Relaxed crystal structures

K2(NH3)H2 (Cm), relaxed in rev-vdW-DF2:
{"group": "Cm", "cell": {"a": 10.138, "b": 4.461, "c": 5.491, "beta": 93.6}, "sites": [["K", "2a", 0, 0, 0], ["K", "2a", 0.3299, 0, 0.483], ["N", "2a", 0.6649, 0, 0.8666], ["H", "2a", 0.3219, 0, 0.9903], ["H", "2a", 0.6307, 0, 0.6864], ["H", "2a", 0.9969, 0, 0.4916], ["H", "4b", 0.2248, 0.3119, 0.8996]]}

K2ZnH4 (Pnma), relaxed in rev-vdW-DF2:
{"group": "Pnma", "cell": {"a": 7.69, "b": 5.753, "c": 10.146}, "sites": [["K", "4c", 0.6593, 0.25, 0.4072], ["K", "4c", 0.9847, 0.25, 0.6865], ["Zn", "4c", 0.2369, 0.25, 0.4186], ["H", "4c", 0.0225, 0.25, 0.4101], ["H", "4c", 0.3072, 0.25, 0.574], ["H", "8d", 0.3163, 0.0152, 0.3459]]}

KNaH2 (R-3m), relaxed in rev-vdW-DF2:
{"group": "R-3m", "cell": {"a": 3.679, "c": 18.327}, "sites": [["K", "3a", 0, 0, 0], ["Na", "3b", 0, 0, 0.5], ["H", "6c", 0, 0, 0.2404]]}

KNa2H3 (P-3m1), relaxed in rev-vdW-DF2:
{"group": "P-3m1", "cell": {"a": 3.583, "c": 8.897}, "sites": [["K", "1a", 0, 0, 0], ["Na", "2d", "1/3", "2/3", 0.6533], ["H", "2d", "1/3", "2/3", 0.1937], ["H", "1b", 0, 0, 0.5]]}

K2PdH4 (I4/mmm), relaxed in rev-vdW-DF2:
{"group": "I4/mmm", "cell": {"a": 5.793, "c": 7.613}, "sites": [["K", "4d", 0, 0.5, 0.25], ["Pd", "2a", 0, 0, 0], ["H", "8h", 0.2027, 0.2027, 0]]}

KNaH2 (R-3m), relaxed in r2SCAN:
{"group": "R-3m", "cell": {"a": 3.67, "c": 18.344}, "sites": [["K", "3a", 0, 0, 0], ["Na", "3b", 0, 0, 0.5], ["H", "6c", 0, 0, 0.2399]]}

KNaH2 (Fd-3m), relaxed in rev-vdW-DF2:
{"group": "Fd-3m", "origin": 2, "cell": {"a": 10.469}, "sites": [["K", "16c", 0, 0, 0], ["Na", "16d", 0.5, 0.5, 0.5], ["H", "32e", 0.2598, 0.2598, 0.2598]]}

KNaH2 (I41/amd), relaxed in rev-vdW-DF2:
{"group": "I4_1/amd", "origin": 2, "cell": {"a": 5.332, "c": 10.24}, "sites": [["K", "4a", 0, 0.75, 0.125], ["Na", "4b", 0, 0.25, 0.375], ["H", "8e", 0, 0.25, 0.1459]]}
